Relaxed structures from a DFT study of these cases:
- RuO4 adsorbed on a full inhibitor layer of pivalic acid (bound by tBuCOOH + NH2* → C5H9O2* + NH3; 3.4 per nm²), less one molecule per cell, on amorphous Si3N4 with 4.3 NH2 and 4.3 NH per nm²
- the reaction [C5H8O2]H* + RuO4 → [C5H8O2]ORuO2(OH)* at a full inhibitor layer of pivalic acid (bound by tBuCOOH + NH2* → C5H9O2* + NH3; 3.4 per nm²), less one molecule per cell, on amorphous Si3N4 with 4.3 NH2 and 4.3 NH per nm²
- the reaction RuO4 → RuO4* (in which the surface's Si-N bond parts) at a full inhibitor layer of pivalic acid (bound by tBuCOOH + NH2* → C5H9O2* + NH3; 3.4 per nm²) on amorphous Si3N4 with 4.3 NH2 and 4.3 NH per nm²
- the reaction RuO4 → RuO4* (in which the surface's Si-N bond parts) at a full inhibitor layer of pivalic acid (bound by tBuCOOH + NH2* → C5H9O2* + NH3; 3.4 per nm²), less one molecule per cell, on amorphous Si3N4 with 4.3 NH2 and 4.3 NH per nm²
- the reaction [C5H8O2]H* + RuO4 → [C5H8O2]ORuO2(OH)* at a full inhibitor layer of pivalic acid (bound by tBuCOOH + NH2* → C5H9O2* + NH3; 3.4 per nm²) on amorphous Si3N4 with 4.3 NH2 and 4.3 NH per nm²
- RuO4 adsorbed on a full inhibitor layer of pivalic acid (bound by tBuCOOH + NH2* → C5H9O2* + NH3; 3.4 per nm²) on amorphous Si3N4 with 4.3 NH2 and 4.3 NH per nm²

They can include metastable forms and reference structures, such as a clean host or a free molecule. Learned potentials proposed many of the starting structures, and made any amorphous part.

A slab (C15H49N43O6Si31), relaxed in r2SCAN+rVV10 with the first 39 atoms held:
144
Lattice="10.7284 0 0 0.5929 10.8538 0 0 0 27.5" pbc="T T F"
H 2.188 4.547 6
H 5.754 2.33 6.18
H 10.494 4.261 6.169
H 3.997 7.335 6.398
H 6.981 8.052 6.417
H 3.483 2.948 6.589
H 6.258 10.457 6.727
H 5.228 4.859 6.786
Si 1.007 4.577 6.898
H 1.956 8.568 7.009
H 10.335 1.802 7.178
N 3.734 6.919 7.282
Si 5.192 1.868 7.478
N 3.711 2.662 7.536
N 8.811 6.255 7.483
H 2.967 10.382 7.474
N 5.474 0.144 7.553
H 8.732 0.884 7.605
H 11.187 8.916 7.608
N 0.959 6.191 7.706
Si 7.428 7.49 7.714
N 8.138 0.096 7.828
Si 4.791 5.75 7.882
Si 2.231 7.385 7.867
N 10.335 8.554 8.019
N 1.193 3.546 8.275
Si 10.277 6.88 8.401
N 3.258 10.443 8.433
Si 10.619 2.415 8.501
N 6.178 6.616 8.522
Si 6.697 0.455 8.707
N 6.376 2.136 8.839
Si 2.889 3.427 8.774
Si 9.291 9.658 8.783
Si 8.696 4.95 8.914
N 7.897 8.588 8.904
N 9.094 3.269 8.985
N 3.942 4.813 9.137
N 2.371 7.853 9.543
Si 2.269 0.799 9.613
N 0.548 1.141 9.552
Si 3.483 9.262 9.634
Si 7.498 3.028 9.844
N 9.803 5.959 9.784
N 7.27 4.738 9.883
N 3.081 2.266 10.002
N 4.979 8.639 10.028
Si 6.638 8.918 10.034
Si 6.418 6.192 10.213
N 7.096 10.531 10.34
N 9.639 10.546 10.302
Si 3.924 5.089 10.83
N 3.431 10.564 10.805
Si 10.527 0.27 10.879
Si 1.96 7.072 11.109
N 7.032 7.585 11.084
N 5.007 6.284 11.237
N 2.3 5.344 11.303
Si 10.034 5.749 11.444
N 7.795 2.468 11.469
Si 8.421 10.355 11.497
Si 3.669 2.448 11.626
N 4.649 3.791 11.607
Si 4.7 7.934 11.631
N 0.966 9.68 11.573
N 11.102 7.06 11.75
N 10.523 4.117 11.827
N 3.033 7.994 12.143
N 4.748 1.262 12.237
N 10.501 1.359 12.254
Si 9.434 2.765 12.288
Si 1.443 4.237 12.35
N 8.953 8.87 12.324
Si 4.39 10.701 12.257
Si 10.63 8.588 12.408
H 5.023 4.058 12.514
N 8.693 6 12.474
Si 7.947 7.507 12.486
Si 6.454 1.781 12.573
N 2.22 2.704 12.578
N 5.282 9.264 12.618
Si 2.134 9.365 12.816
N 7.403 0.396 12.894
Si 1.289 1.373 13.186
H 8.631 5.368 13.265
N 2.946 10.822 13.3
H 5.479 9.103 13.598
H 7.9 10.683 13.725
N 0.848 8.835 13.843
N 6.202 2.821 13.89
N 9.06 3.189 13.929
O 1.264 4.852 13.931
O 7.054 7.527 13.929
H 6.909 3.452 14.23
H 5.333 2.827 14.403
H 9.875 3.575 14.394
O 3.429 5.191 14.402
H 8.724 2.42 14.499
H 0.916 8.13 14.559
O 0.754 1.588 14.759
C 2.278 5.123 14.77
C 7.733 7.411 15.089
O 8.942 7.469 15.136
H 4.935 7.549 15.337
H 5.953 5.341 15.375
C 1.588 1.515 15.819
O 2.742 1.867 15.764
H 10.429 5.158 15.941
H 2.527 7.431 16.019
H 1.526 9.802 16.048
H 7.536 5.046 16.147
H 0.747 7.24 16.098
H 5.679 8.951 16.149
H 9.726 0.49 16.17
C 1.843 5.358 16.223
C 6.593 5.595 16.223
C 5.519 7.869 16.202
H 0.513 3.635 16.34
C 6.847 7.114 16.284
C 0.498 4.707 16.534
C 1.705 6.869 16.467
H 3.022 10.134 16.949
C 0.948 0.88 17.047
C 10.151 0.987 17.043
H 9.818 2.028 17.049
H 3.152 3.769 16.952
H 3.87 5.382 16.967
C 1.936 10.248 16.955
C 2.951 4.823 17.136
H 6.089 5.274 17.137
H 4.928 7.668 17.098
H 1.722 7.055 17.544
H 10.986 4.856 17.591
H 8.541 6.921 17.627
C 7.6 7.468 17.563
H 7.829 8.535 17.603
H 1.531 9.716 17.82
H 9.756 0.506 17.941
H 2.65 4.953 18.178
H 2.627 1.436 18.302
C 1.539 1.494 18.315
H 1.255 2.543 18.418
H 6.985 7.215 18.429
H 1.168 0.953 19.188

A slab (C15H49N43O6Si31), relaxed in r2SCAN+rVV10 with the first 39 atoms held:
144
Lattice="10.7284 0 0 0.5929 10.8538 0 0 0 27.5" pbc="T T F"
H 2.188 4.547 6
H 5.754 2.33 6.18
H 10.494 4.261 6.169
H 3.997 7.335 6.398
H 6.981 8.052 6.417
H 3.483 2.948 6.589
H 6.258 10.457 6.727
H 5.228 4.859 6.786
Si 1.007 4.577 6.898
H 1.956 8.568 7.009
H 10.335 1.802 7.178
N 3.734 6.919 7.282
Si 5.192 1.868 7.478
N 3.711 2.662 7.536
N 8.811 6.255 7.483
H 2.967 10.382 7.474
N 5.474 0.144 7.553
H 8.732 0.884 7.605
H 11.187 8.916 7.608
N 0.959 6.191 7.706
Si 7.428 7.49 7.714
N 8.138 0.096 7.828
Si 4.791 5.75 7.882
Si 2.231 7.385 7.867
N 10.335 8.554 8.019
N 1.193 3.546 8.275
Si 10.277 6.88 8.401
N 3.258 10.443 8.433
Si 10.619 2.415 8.501
N 6.178 6.616 8.522
Si 6.697 0.455 8.707
N 6.376 2.136 8.839
Si 2.889 3.427 8.774
Si 9.291 9.658 8.783
Si 8.696 4.95 8.914
N 7.897 8.588 8.904
N 9.094 3.269 8.985
N 3.942 4.813 9.137
N 2.371 7.853 9.543
Si 2.269 0.798 9.613
N 0.547 1.14 9.552
Si 3.484 9.261 9.634
Si 7.498 3.028 9.844
N 9.803 5.959 9.784
N 7.27 4.738 9.883
N 3.081 2.266 10.002
N 4.98 8.639 10.03
Si 6.639 8.917 10.035
Si 6.419 6.193 10.214
N 7.096 10.531 10.341
N 9.64 10.545 10.303
Si 3.924 5.09 10.83
N 3.433 10.564 10.805
Si 10.527 0.27 10.88
Si 1.959 7.072 11.11
N 7.035 7.585 11.084
N 5.007 6.285 11.237
N 2.3 5.345 11.303
Si 10.034 5.749 11.445
N 7.795 2.468 11.469
Si 8.421 10.354 11.498
Si 3.67 2.449 11.625
N 4.65 3.792 11.607
Si 4.699 7.934 11.634
N 0.965 9.68 11.576
N 10.522 4.117 11.824
N 11.101 7.059 11.752
N 3.032 7.995 12.144
N 4.749 1.263 12.237
N 10.501 1.36 12.254
Si 9.434 2.765 12.287
Si 1.441 4.237 12.347
N 8.952 8.87 12.329
Si 4.39 10.701 12.256
Si 10.63 8.587 12.412
H 5.025 4.056 12.514
N 8.693 5.998 12.474
Si 7.947 7.506 12.489
Si 6.455 1.781 12.572
N 2.221 2.706 12.577
N 5.282 9.264 12.619
Si 2.133 9.366 12.817
N 7.404 0.396 12.895
Si 1.291 1.375 13.184
H 8.632 5.366 13.264
N 2.945 10.824 13.297
H 5.474 9.103 13.6
H 7.9 10.684 13.725
N 0.849 8.837 13.847
N 6.201 2.824 13.887
N 9.061 3.188 13.928
O 1.255 4.849 13.928
O 7.053 7.526 13.932
H 6.914 3.444 14.236
H 5.342 2.811 14.416
H 9.876 3.574 14.392
O 3.412 5.246 14.39
H 8.727 2.417 14.497
H 0.921 8.127 14.558
O 0.762 1.595 14.757
C 2.264 5.144 14.764
C 7.734 7.402 15.09
O 8.944 7.445 15.133
H 4.937 7.547 15.341
H 5.973 5.329 15.404
C 1.593 1.505 15.818
O 2.747 1.858 15.774
H 10.414 5.157 15.933
H 2.513 7.434 16.049
H 1.667 9.777 16.044
H 9.771 0.364 16.113
H 0.732 7.244 16.093
H 7.544 5.053 16.206
C 1.827 5.361 16.219
C 5.52 7.871 16.205
H 5.677 8.952 16.151
H 0.5 3.633 16.324
C 6.6 5.601 16.256
C 6.85 7.121 16.291
C 0.483 4.703 16.524
C 1.682 6.869 16.476
H 3.14 3.772 16.94
C 0.948 0.854 17.036
C 10.149 0.895 16.987
H 9.774 1.921 16.961
H 3.854 5.387 16.958
C 2.007 10.242 16.971
H 3.096 10.178 17.021
C 2.937 4.825 17.128
H 4.931 7.669 17.102
H 6.083 5.3 17.169
H 10.97 4.846 17.581
H 1.679 7.043 17.555
H 8.546 6.953 17.635
C 7.606 7.498 17.564
H 7.834 8.566 17.582
H 1.581 9.692 17.813
H 9.749 0.415 17.883
H 2.638 4.951 18.171
C 1.475 1.505 18.315
H 2.565 1.509 18.326
H 1.126 2.534 18.412
H 6.993 7.262 18.436
H 1.119 0.942 19.18

A slab (C15H49N43O10RuSi31), relaxed in r2SCAN+rVV10 with the first 39 atoms held:
149
Lattice="10.7284 0 0 0.5929 10.8538 0 0 0 25" pbc="T T F"
H 2.188 4.547 6
H 5.754 2.33 6.18
H 10.494 4.261 6.169
H 3.997 7.335 6.398
H 6.981 8.052 6.418
H 3.483 2.948 6.589
H 6.258 10.457 6.727
H 5.228 4.859 6.786
Si 1.007 4.577 6.898
H 1.956 8.568 7.009
H 10.335 1.802 7.179
N 3.734 6.919 7.282
Si 5.192 1.868 7.478
N 3.711 2.662 7.536
N 8.811 6.255 7.483
H 2.967 10.382 7.474
N 5.474 0.144 7.553
H 8.732 0.884 7.606
H 11.187 8.916 7.608
N 0.959 6.191 7.706
Si 7.428 7.49 7.714
N 8.138 0.096 7.828
Si 4.791 5.75 7.882
Si 2.231 7.385 7.867
N 10.335 8.554 8.019
N 1.193 3.546 8.275
Si 10.277 6.88 8.401
N 3.258 10.443 8.433
Si 10.619 2.415 8.501
N 6.178 6.616 8.522
Si 6.697 0.455 8.707
N 6.376 2.136 8.839
Si 2.889 3.427 8.774
Si 9.291 9.658 8.783
Si 8.696 4.95 8.914
N 7.897 8.588 8.904
N 9.094 3.269 8.985
N 3.942 4.813 9.137
N 2.371 7.853 9.543
Si 2.271 0.796 9.617
N 0.55 1.146 9.559
Si 3.489 9.26 9.63
Si 7.498 3.027 9.848
N 9.801 5.959 9.788
N 7.273 4.737 9.887
N 3.077 2.268 10.001
N 4.982 8.626 10.008
Si 6.639 8.917 10.039
Si 6.422 6.192 10.214
N 7.096 10.532 10.338
N 9.637 10.561 10.302
Si 3.925 5.09 10.826
N 3.446 10.562 10.804
Si 10.526 0.277 10.883
Si 1.957 7.069 11.103
N 7.04 7.581 11.089
N 5.01 6.282 11.236
N 2.299 5.342 11.294
N 7.796 2.469 11.476
Si 10.029 5.754 11.452
Si 8.419 10.367 11.499
Si 3.673 2.448 11.617
N 4.65 3.793 11.606
Si 4.695 7.931 11.616
N 0.967 9.681 11.561
N 11.102 7.061 11.747
N 10.522 4.123 11.843
N 3.032 7.988 12.137
N 4.754 1.267 12.212
N 10.502 1.363 12.27
Si 9.429 2.769 12.299
Si 1.447 4.239 12.344
N 8.959 8.88 12.31
Si 4.405 10.7 12.263
Si 10.632 8.592 12.4
H 4.997 4.075 12.518
N 8.701 6.018 12.501
Si 7.953 7.524 12.495
Si 6.447 1.781 12.58
N 2.225 2.703 12.584
N 5.29 9.254 12.576
Si 2.135 9.361 12.801
N 7.394 0.396 12.901
Si 1.299 1.371 13.185
H 8.631 5.377 13.284
N 2.933 10.822 13.276
H 5.561 9.13 13.541
H 7.886 10.694 13.741
N 0.854 8.834 13.832
N 6.198 2.802 13.916
N 9.05 3.201 13.934
O 1.316 4.867 13.927
O 7.104 7.619 13.971
H 6.88 3.479 14.219
H 5.293 2.904 14.348
O 3.516 5.037 14.319
H 9.863 3.569 14.417
H 8.662 2.459 14.506
H 0.921 8.125 14.543
C 2.375 5.054 14.729
O 0.799 1.597 14.786
O 5.137 10.76 14.852
C 7.8 7.695 15.119
O 9.011 7.704 15.154
H 5.262 6.673 15.511
H 5.048 8.42 15.556
C 1.49 1.319 15.892
O 2.707 1.439 15.938
H 2.759 7.355 15.913
H 9.447 0.83 16.013
H 10.584 5.184 15.984
H 0.993 7.223 16.117
C 5.459 7.571 16.101
H 0.85 9.792 16.056
C 2.017 5.305 16.196
H 0.633 3.641 16.369
C 1.959 6.824 16.431
C 6.947 7.716 16.386
Ru 4.831 0.335 16.456
O 7.069 10.225 16.546
C 0.657 4.713 16.557
H 7.22 5.583 16.715
H 4.087 5.134 16.839
C 9.892 1.25 16.916
H 9.762 2.334 16.902
H 3.204 3.613 16.899
H 4.91 7.474 17.04
C 1.288 10.15 16.988
C 0.631 0.835 17.053
C 3.12 4.687 17.062
H 2.313 9.795 17.075
O 5.272 1.782 17.184
C 7.421 6.522 17.235
C 7.301 8.992 17.192
H 8.49 6.584 17.436
H 8.381 8.976 17.378
H 2.055 7.028 17.501
H 0.457 4.875 17.619
O 4.487 10.116 17.695
H 9.338 0.861 17.773
H 0.708 9.748 17.824
H 2.889 4.86 18.117
H 5.069 9.439 18.063
H 6.877 6.5 18.182
H 6.815 8.924 18.178
C 1.226 1.334 18.371
H 1.186 2.423 18.438
H 2.262 1.016 18.479
H 0.65 0.92 19.201

A slab (C15H49N43O10RuSi31), relaxed in r2SCAN+rVV10 with the first 39 atoms held:
149
Lattice="10.7284 0 0 0.5929 10.8538 0 0 0 25" pbc="T T F"
H 2.188 4.547 6
H 5.754 2.33 6.18
H 10.494 4.261 6.169
H 3.997 7.335 6.398
H 6.981 8.052 6.418
H 3.483 2.948 6.589
H 6.258 10.457 6.727
H 5.228 4.859 6.786
Si 1.007 4.577 6.898
H 1.956 8.568 7.009
H 10.335 1.802 7.179
N 3.734 6.919 7.282
Si 5.192 1.868 7.478
N 3.711 2.662 7.536
N 8.811 6.255 7.483
H 2.967 10.382 7.474
N 5.474 0.144 7.553
H 8.732 0.884 7.606
H 11.187 8.916 7.608
N 0.959 6.191 7.706
Si 7.428 7.49 7.714
N 8.138 0.096 7.828
Si 4.791 5.75 7.882
Si 2.231 7.385 7.867
N 10.335 8.554 8.019
N 1.193 3.546 8.275
Si 10.277 6.88 8.401
N 3.258 10.443 8.433
Si 10.619 2.415 8.501
N 6.178 6.616 8.522
Si 6.697 0.455 8.707
N 6.376 2.136 8.839
Si 2.889 3.427 8.774
Si 9.291 9.658 8.783
Si 8.696 4.95 8.914
N 7.897 8.588 8.904
N 9.094 3.269 8.985
N 3.942 4.813 9.137
N 2.371 7.853 9.543
Si 2.269 0.797 9.616
N 0.549 1.143 9.554
Si 3.486 9.262 9.633
Si 7.498 3.027 9.847
N 9.803 5.957 9.786
N 7.271 4.737 9.884
N 3.077 2.268 10.001
N 4.98 8.632 10.017
Si 6.639 8.918 10.036
Si 6.42 6.192 10.213
N 7.098 10.531 10.339
N 9.639 10.552 10.303
Si 3.924 5.091 10.827
N 3.439 10.563 10.806
Si 10.526 0.276 10.882
Si 1.958 7.071 11.106
N 7.038 7.583 11.085
N 5.009 6.284 11.237
N 2.3 5.344 11.299
Si 10.034 5.75 11.448
N 7.794 2.468 11.474
Si 8.42 10.362 11.498
Si 3.671 2.448 11.619
N 4.65 3.794 11.61
Si 4.696 7.934 11.624
N 0.968 9.683 11.57
N 11.101 7.06 11.748
N 10.526 4.122 11.844
N 3.032 7.991 12.141
N 4.753 1.265 12.209
N 10.5 1.363 12.259
Si 9.43 2.767 12.297
N 8.957 8.876 12.32
Si 4.398 10.703 12.263
Si 1.45 4.237 12.351
Si 10.633 8.59 12.403
H 4.986 4.083 12.523
N 8.692 6.003 12.481
Si 7.956 7.513 12.485
Si 6.447 1.778 12.577
N 2.224 2.701 12.583
N 5.286 9.259 12.594
Si 2.135 9.365 12.811
N 7.397 0.394 12.898
Si 1.291 1.373 13.191
H 8.648 5.381 13.281
N 2.939 10.823 13.291
H 5.534 9.128 13.565
H 7.896 10.685 13.733
N 0.851 8.83 13.838
N 6.203 2.78 13.932
N 9.046 3.201 13.931
O 1.317 4.865 13.933
O 7.098 7.585 13.959
H 6.877 3.475 14.212
H 5.284 2.913 14.327
O 3.512 5.05 14.346
H 9.862 3.566 14.412
H 8.67 2.451 14.502
H 0.923 8.114 14.541
C 2.368 5.061 14.745
O 0.747 1.595 14.762
O 4.717 0.075 14.924
O 9.011 7.509 15.13
C 7.801 7.566 15.1
H 5.162 6.784 15.474
H 5.139 8.54 15.607
C 1.48 1.439 15.88
O 2.665 1.69 15.92
H 2.714 7.384 15.908
H 9.492 0.709 16.038
H 10.564 5.195 15.974
H 1.104 9.814 16.039
H 0.946 7.233 16.1
C 5.461 7.625 16.102
C 1.992 5.327 16.207
H 0.608 3.657 16.39
C 1.915 6.849 16.424
C 6.959 7.591 16.374
Ru 5.304 0.375 16.468
O 7.364 10.039 16.533
C 0.631 4.732 16.561
H 6.992 5.43 16.606
C 9.911 1.165 16.936
H 9.694 2.236 16.921
H 3.199 3.668 16.948
H 4.054 5.208 16.878
H 4.912 7.542 17.045
C 1.491 10.209 16.979
C 0.682 0.878 17.052
C 3.095 4.742 17.096
H 2.549 9.963 17.071
O 5.82 1.795 17.198
C 7.311 6.316 17.16
C 7.451 8.793 17.206
H 8.385 6.248 17.335
H 8.521 8.661 17.402
H 2 7.063 17.492
H 0.42 4.909 17.619
O 4.84 10.31 17.726
H 9.398 0.737 17.801
H 0.949 9.739 17.805
H 2.846 4.929 18.144
H 6.789 6.313 18.119
H 5.307 9.535 18.063
H 6.946 8.791 18.183
H 2.316 1.206 18.441
C 1.25 1.419 18.364
H 1.104 2.497 18.448
H 0.738 0.94 19.201
